Relaxed crystal structures

Al3TiN4 (Pm-3m), relaxed in PBEsol:
{"group": "Pm-3m", "cell": {"a": 4.105}, "sites": [["Al", "3c", 0, 0.5, 0.5], ["Ti", "1a", 0, 0, 0], ["N", "1b", 0.5, 0.5, 0.5], ["N", "3d", 0.5, 0, 0]]}
